Relaxed structures from a DFT study of the etch step *ReO3 + *Cl → ReO3Cl(g) (the Re is an adatom, and takes Cl from the terrace) on Re(0001) with 3.8 Cl per nm² on its terrace

They can include metastable forms and reference structures, such as a clean host or a free molecule. Learned potentials proposed many of the starting structures, and made any amorphous part.

A slab (4 Cl, 3 O and 65 Re atoms), relaxed in r2SCAN+rVV10 with the first 32 atoms held:
72
Lattice="11.006 0 0 -5.503 9.5315 0 0 0 22.5" pbc="T T F"
Re 0 1.589 6
Re 2.752 1.589 6
Re 5.503 1.589 6
Re 8.255 1.589 6
Re -1.376 3.971 6
Re 1.376 3.971 6
Re 4.127 3.971 6
Re 6.879 3.971 6
Re -2.752 6.354 6
Re 0 6.354 6
Re 2.752 6.354 6
Re 5.503 6.354 6
Re -4.127 8.737 6
Re -1.376 8.737 6
Re 1.376 8.737 6
Re 4.127 8.737 6
Re 1.376 0.794 8.226
Re 4.127 0.794 8.226
Re 6.879 0.794 8.226
Re 9.63 0.794 8.226
Re 0 3.177 8.226
Re 2.752 3.177 8.226
Re 5.503 3.177 8.226
Re 8.255 3.177 8.226
Re -1.376 5.56 8.226
Re 1.376 5.56 8.226
Re 4.127 5.56 8.226
Re 6.879 5.56 8.226
Re -2.752 7.943 8.226
Re 0 7.943 8.226
Re 2.752 7.943 8.226
Re 5.503 7.943 8.226
Re 0.006 1.58 10.488
Re 2.755 1.582 10.541
Re 5.499 1.59 10.518
Re 1.382 3.967 10.479
Re 4.124 3.977 10.533
Re 6.891 3.966 10.547
Re 5.492 6.345 10.477
Re -2.749 6.357 10.521
Re 0 6.351 10.47
Re -4.122 8.733 10.539
Re -1.382 8.733 10.501
Re 1.386 8.736 10.498
Re 4.124 8.733 10.504
Re 8.262 1.591 10.556
Re -1.385 3.968 10.556
Re 2.736 6.346 10.61
Re -0.024 7.936 12.543
Re 1.333 0.828 12.624
Re 4.162 0.811 12.637
Re 6.864 0.768 12.6
Re 9.643 0.795 12.606
Re 2.746 3.141 12.627
Re 0.051 3.171 12.56
Re 5.451 3.153 12.601
Re 6.902 5.537 12.587
Re -1.378 5.565 12.628
Re 5.49 7.921 12.582
Re -2.713 7.957 12.633
Re 1.327 5.532 12.7
Re 4.212 5.582 12.695
Re 2.75 7.986 12.681
Re 8.26 3.239 12.769
Cl -4.164 8.736 14.543
Cl 8.278 1.474 14.566
Cl 4.11 2.351 14.626
Cl -2.778 4.919 14.645
O 4.155 5.498 14.775
O 2.592 7.942 14.796
Re 2.475 6.152 14.854
O 1.485 5.491 16.079

A slab (4 Cl, 3 O and 65 Re atoms), relaxed in r2SCAN+rVV10 with the first 32 atoms held:
72
Lattice="11.006 0 0 -5.503 9.5315 0 0 0 22.5" pbc="T T F"
Re 0 1.589 6
Re 2.752 1.589 6
Re 5.503 1.589 6
Re 8.255 1.589 6
Re -1.376 3.971 6
Re 1.376 3.971 6
Re 4.127 3.971 6
Re 6.879 3.971 6
Re -2.752 6.354 6
Re 0 6.354 6
Re 2.752 6.354 6
Re 5.503 6.354 6
Re -4.127 8.737 6
Re -1.376 8.737 6
Re 1.376 8.737 6
Re 4.127 8.737 6
Re 1.376 0.794 8.226
Re 4.127 0.794 8.226
Re 6.879 0.794 8.226
Re 9.63 0.794 8.226
Re 0 3.177 8.226
Re 2.752 3.177 8.226
Re 5.503 3.177 8.226
Re 8.255 3.177 8.226
Re -1.376 5.56 8.226
Re 1.376 5.56 8.226
Re 4.127 5.56 8.226
Re 6.879 5.56 8.226
Re -2.752 7.943 8.226
Re 0 7.943 8.226
Re 2.752 7.943 8.226
Re 5.503 7.943 8.226
Re -0.006 1.582 10.543
Re 2.75 1.598 10.502
Re 5.507 1.581 10.519
Re 8.261 1.591 10.507
Re -1.367 3.96 10.497
Re 4.125 3.971 10.515
Re 6.892 3.972 10.544
Re -2.762 6.346 10.537
Re 2.753 6.334 10.539
Re 0 6.359 10.471
Re -4.13 8.738 10.508
Re -1.369 8.731 10.513
Re 1.369 8.735 10.541
Re 4.125 8.742 10.487
Re 1.391 3.971 10.57
Re 5.506 6.341 10.565
Re 1.416 0.796 12.593
Re 4.136 0.767 12.599
Re 6.872 0.777 12.626
Re 9.583 0.754 12.622
Re -0.035 3.231 12.62
Re 5.484 3.185 12.567
Re 8.249 3.167 12.61
Re -1.319 5.568 12.56
Re -2.788 7.932 12.584
Re 2.789 7.948 12.562
Re 5.516 7.939 12.598
Re 2.794 3.13 12.706
Re 1.344 5.588 12.685
Re 4.125 5.575 12.685
Re -0.006 7.94 12.674
Re 6.906 5.618 12.773
Cl -0.037 1.573 14.511
Cl 6.869 3.838 14.576
Cl -4.149 7.277 14.648
Cl 0.005 9.52 14.614
O 2.73 3.126 14.798
O 4.097 5.675 14.812
Re 2.475 4.91 14.854
O 1.423 5.446 16.086

A slab (4 Cl, 3 O and 65 Re atoms), relaxed in r2SCAN+rVV10 with the first 32 atoms held:
72
Lattice="11.006 0 0 -5.503 9.5315 0 0 0 22.5" pbc="T T F"
Re 0 1.589 6
Re 2.752 1.589 6
Re 5.503 1.589 6
Re 8.255 1.589 6
Re -1.376 3.971 6
Re 1.376 3.971 6
Re 4.127 3.971 6
Re 6.879 3.971 6
Re -2.752 6.354 6
Re 0 6.354 6
Re 2.752 6.354 6
Re 5.503 6.354 6
Re -4.127 8.737 6
Re -1.376 8.737 6
Re 1.376 8.737 6
Re 4.127 8.737 6
Re 1.376 0.794 8.226
Re 4.127 0.794 8.226
Re 6.879 0.794 8.226
Re 9.63 0.794 8.226
Re 0 3.177 8.226
Re 2.752 3.177 8.226
Re 5.503 3.177 8.226
Re 8.255 3.177 8.226
Re -1.376 5.56 8.226
Re 1.376 5.56 8.226
Re 4.127 5.56 8.226
Re 6.879 5.56 8.226
Re -2.752 7.943 8.226
Re 0 7.943 8.226
Re 2.752 7.943 8.226
Re 5.503 7.943 8.226
Re 0.003 1.572 10.478
Re 8.256 1.602 10.503
Re 1.37 3.984 10.545
Re 4.13 3.973 10.49
Re 6.87 3.974 10.545
Re -2.746 6.345 10.517
Re -0.006 6.346 10.516
Re 2.738 6.354 10.504
Re 5.503 6.355 10.508
Re -4.137 8.739 10.504
Re 1.383 8.748 10.512
Re 4.129 8.737 10.541
Re -1.378 8.756 10.529
Re 2.748 1.587 10.55
Re 5.492 1.585 10.558
Re -1.371 3.991 10.569
Re 1.36 0.815 12.613
Re 6.861 0.781 12.611
Re 9.628 0.86 12.624
Re 8.281 3.114 12.637
Re 2.783 3.194 12.589
Re 5.492 3.2 12.602
Re 4.115 5.545 12.564
Re 6.859 5.616 12.64
Re -2.784 7.929 12.554
Re 2.763 7.934 12.587
Re 5.561 7.914 12.64
Re 0.003 7.96 12.555
Re -0.018 3.163 12.652
Re -1.4 5.627 12.727
Re 1.432 5.586 12.71
Re 4.184 0.743 12.764
Cl 6.858 3.967 14.535
Cl 4.159 8.759 14.521
Cl 2.656 1.616 14.572
Cl 0.147 9.47 14.656
Re 0.012 4.518 14.83
O -1.436 5.592 14.813
O 1.47 5.577 14.81
O 0.001 3.259 15.988

A slab (3 Cl and 64 Re atoms), relaxed in r2SCAN+rVV10 with the first 32 atoms held:
67
Lattice="11.006 0 0 -5.503 9.5315 0 0 0 22.5" pbc="T T F"
Re 0 1.589 6
Re 2.752 1.589 6
Re 5.503 1.589 6
Re 8.255 1.589 6
Re -1.376 3.971 6
Re 1.376 3.971 6
Re 4.127 3.971 6
Re 6.879 3.971 6
Re -2.752 6.354 6
Re 0 6.354 6
Re 2.752 6.354 6
Re 5.503 6.354 6
Re -4.127 8.737 6
Re -1.376 8.737 6
Re 1.376 8.737 6
Re 4.127 8.737 6
Re 1.376 0.794 8.226
Re 4.127 0.794 8.226
Re 6.879 0.794 8.226
Re 9.63 0.794 8.226
Re 0 3.177 8.226
Re 2.752 3.177 8.226
Re 5.503 3.177 8.226
Re 8.255 3.177 8.226
Re -1.376 5.56 8.226
Re 1.376 5.56 8.226
Re 4.127 5.56 8.226
Re 6.879 5.56 8.226
Re -2.752 7.943 8.226
Re 0 7.943 8.226
Re 2.752 7.943 8.226
Re 5.503 7.943 8.226
Re -0.002 1.584 10.51
Re 8.259 1.59 10.506
Re -1.378 3.975 10.513
Re 1.381 3.971 10.511
Re 4.127 3.972 10.515
Re 6.876 3.971 10.509
Re -2.751 6.351 10.514
Re -0.009 6.352 10.502
Re 2.751 6.357 10.506
Re 5.506 6.357 10.516
Re -4.131 8.737 10.508
Re 1.374 8.736 10.542
Re 2.75 1.595 10.564
Re 5.495 1.583 10.556
Re -1.373 8.747 10.552
Re 4.129 8.736 10.558
Re 1.366 0.791 12.61
Re 6.862 0.812 12.626
Re 9.627 0.836 12.632
Re -0.028 3.191 12.581
Re 5.534 3.218 12.6
Re 8.247 3.163 12.598
Re 4.128 5.535 12.583
Re -1.365 5.575 12.615
Re 1.382 5.568 12.576
Re 6.873 5.564 12.598
Re -2.779 7.907 12.586
Re 0.002 7.945 12.638
Re 2.737 7.898 12.626
Re 5.554 7.92 12.642
Re 4.172 0.753 12.736
Re 2.746 3.241 12.662
Cl 4.141 8.729 14.54
Cl 2.622 1.66 14.576
Cl 0.143 9.459 14.658

A molecule (1 Cl, 3 O and 1 Re atoms), relaxed in r2SCAN+rVV10:
5
pbc="F F F"
Re 0.066 0.002 -0.072
O -0.396 -1.07 -1.302
O 1.59 -0.452 0.513
O 0.166 1.568 -0.713
Cl -1.425 -0.048 1.574

A slab (4 Cl, 3 O and 65 Re atoms), relaxed in r2SCAN+rVV10 with the first 32 atoms held:
72
Lattice="11.006 0 0 -5.503 9.5315 0 0 0 22.5" pbc="T T F"
Re 0 1.589 6
Re 2.752 1.589 6
Re 5.503 1.589 6
Re 8.255 1.589 6
Re -1.376 3.971 6
Re 1.376 3.971 6
Re 4.127 3.971 6
Re 6.879 3.971 6
Re -2.752 6.354 6
Re 0 6.354 6
Re 2.752 6.354 6
Re 5.503 6.354 6
Re -4.127 8.737 6
Re -1.376 8.737 6
Re 1.376 8.737 6
Re 4.127 8.737 6
Re 1.376 0.794 8.226
Re 4.127 0.794 8.226
Re 6.879 0.794 8.226
Re 9.63 0.794 8.226
Re 0 3.177 8.226
Re 2.752 3.177 8.226
Re 5.503 3.177 8.226
Re 8.255 3.177 8.226
Re -1.376 5.56 8.226
Re 1.376 5.56 8.226
Re 4.127 5.56 8.226
Re 6.879 5.56 8.226
Re -2.752 7.943 8.226
Re 0 7.943 8.226
Re 2.752 7.943 8.226
Re 5.503 7.943 8.226
Re -0.002 1.586 10.486
Re 5.493 1.583 10.491
Re 8.257 1.59 10.544
Re -1.372 3.963 10.499
Re 1.39 3.967 10.503
Re 4.126 3.964 10.544
Re 6.878 3.979 10.501
Re 0.003 6.347 10.478
Re 5.507 6.347 10.536
Re -2.752 6.367 10.541
Re -4.119 8.73 10.505
Re -1.383 8.74 10.504
Re 1.377 8.739 10.499
Re 4.115 8.733 10.499
Re 2.761 1.587 10.55
Re 2.744 6.361 10.579
Re 0.009 7.931 12.541
Re 4.175 0.743 12.626
Re 1.323 0.76 12.6
Re 6.814 0.789 12.615
Re 9.701 0.77 12.62
Re 5.551 3.141 12.603
Re -0.007 3.192 12.556
Re 8.25 3.2 12.608
Re -1.353 5.533 12.613
Re -2.725 7.967 12.624
Re 2.728 7.992 12.644
Re 5.504 7.981 12.61
Re 2.716 3.164 12.683
Re 6.924 5.521 12.669
Re 1.271 5.556 12.723
Re 4.095 5.579 12.771
O 4.245 3.865 13.872
O 5.56 6.416 13.858
Cl 2.701 1.427 14.534
Cl 8.268 1.582 14.494
Cl -2.58 6.411 14.586
Re 2.48 6.127 14.701
O 2.517 7.889 14.766
Cl 2.352 4.687 16.412

A slab (4 Cl, 3 O and 65 Re atoms), relaxed in r2SCAN+rVV10 with the first 32 atoms held:
72
Lattice="11.006 0 0 -5.503 9.5315 0 0 0 22.5" pbc="T T F"
Re 0 1.589 6
Re 2.752 1.589 6
Re 5.503 1.589 6
Re 8.255 1.589 6
Re -1.376 3.971 6
Re 1.376 3.971 6
Re 4.127 3.971 6
Re 6.879 3.971 6
Re -2.752 6.354 6
Re 0 6.354 6
Re 2.752 6.354 6
Re 5.503 6.354 6
Re -4.127 8.737 6
Re -1.376 8.737 6
Re 1.376 8.737 6
Re 4.127 8.737 6
Re 1.376 0.794 8.226
Re 4.127 0.794 8.226
Re 6.879 0.794 8.226
Re 9.63 0.794 8.226
Re 0 3.177 8.226
Re 2.752 3.177 8.226
Re 5.503 3.177 8.226
Re 8.255 3.177 8.226
Re -1.376 5.56 8.226
Re 1.376 5.56 8.226
Re 4.127 5.56 8.226
Re 6.879 5.56 8.226
Re -2.752 7.943 8.226
Re 0 7.943 8.226
Re 2.752 7.943 8.226
Re 5.503 7.943 8.226
Re -0.004 1.578 10.549
Re 2.753 1.585 10.533
Re 5.507 1.584 10.488
Re -1.378 3.969 10.508
Re 1.376 3.981 10.491
Re 4.122 3.984 10.496
Re 6.883 3.97 10.514
Re 0.011 6.34 10.491
Re 5.488 6.35 10.483
Re -2.752 6.353 10.52
Re -1.376 8.739 10.493
Re 1.387 8.735 10.5
Re 4.112 8.737 10.538
Re -4.116 8.755 10.543
Re 8.252 1.594 10.556
Re 2.751 6.354 10.599
Re 2.758 3.168 12.536
Re 5.516 3.181 12.545
Re 0.018 7.934 12.527
Re 5.499 7.947 12.542
Re 4.186 0.755 12.621
Re 6.804 0.777 12.618
Re -0.014 3.191 12.561
Re 8.253 3.203 12.632
Re -1.376 5.547 12.603
Re 6.883 5.565 12.607
Re -2.718 7.929 12.604
Re 9.691 0.773 12.691
Re 1.284 5.494 12.737
Re 1.31 0.765 12.76
Re 4.228 5.504 12.75
Re 2.705 8.003 12.758
Cl 2.876 1.674 14.539
Cl 8.13 1.659 14.53
Cl -2.741 6.363 14.583
Re 2.757 6.287 14.7
Cl 5.545 9.308 14.665
O 1.212 5.382 14.882
O 4.327 5.418 14.878
O 2.724 8.083 14.871

A slab (4 Cl, 3 O and 65 Re atoms), relaxed in r2SCAN+rVV10 with the first 32 atoms held:
72
Lattice="11.006 0 0 -5.503 9.5315 0 0 0 22.5" pbc="T T F"
Re 0 1.589 6
Re 2.752 1.589 6
Re 5.503 1.589 6
Re 8.255 1.589 6
Re -1.376 3.971 6
Re 1.376 3.971 6
Re 4.127 3.971 6
Re 6.879 3.971 6
Re -2.752 6.354 6
Re 0 6.354 6
Re 2.752 6.354 6
Re 5.503 6.354 6
Re -4.127 8.737 6
Re -1.376 8.737 6
Re 1.376 8.737 6
Re 4.127 8.737 6
Re 1.376 0.794 8.226
Re 4.127 0.794 8.226
Re 6.879 0.794 8.226
Re 9.63 0.794 8.226
Re 0 3.177 8.226
Re 2.752 3.177 8.226
Re 5.503 3.177 8.226
Re 8.255 3.177 8.226
Re -1.376 5.56 8.226
Re 1.376 5.56 8.226
Re 4.127 5.56 8.226
Re 6.879 5.56 8.226
Re -2.752 7.943 8.226
Re 0 7.943 8.226
Re 2.752 7.943 8.226
Re 5.503 7.943 8.226
Re -0.003 1.587 10.502
Re 2.751 1.583 10.539
Re 5.506 1.587 10.502
Re -1.377 3.97 10.52
Re 1.379 3.983 10.495
Re 4.124 3.983 10.495
Re 6.88 3.97 10.52
Re 0.011 6.339 10.488
Re 5.492 6.34 10.487
Re -2.752 6.357 10.534
Re -4.122 8.74 10.509
Re -1.381 8.74 10.509
Re 1.389 8.736 10.505
Re 4.114 8.736 10.504
Re 8.255 1.591 10.568
Re 2.752 6.359 10.601
Re 0.021 7.934 12.53
Re 5.482 7.935 12.53
Re 1.312 0.759 12.639
Re 4.191 0.759 12.639
Re 6.808 0.779 12.637
Re 9.701 0.779 12.637
Re -0.011 3.184 12.565
Re 2.751 3.186 12.555
Re 5.513 3.184 12.565
Re 8.254 3.195 12.636
Re -1.375 5.548 12.615
Re 6.877 5.548 12.615
Re -2.751 7.952 12.634
Re 1.313 5.516 12.757
Re 4.19 5.517 12.754
Re 2.752 7.983 12.762
Cl 2.752 1.592 14.504
Cl 8.254 1.601 14.513
Cl -2.752 6.366 14.574
O 1.157 5.389 14.801
O 4.342 5.388 14.8
Re 2.75 6.292 14.812
O 2.749 8.113 14.816
Cl 2.748 6.231 17.149
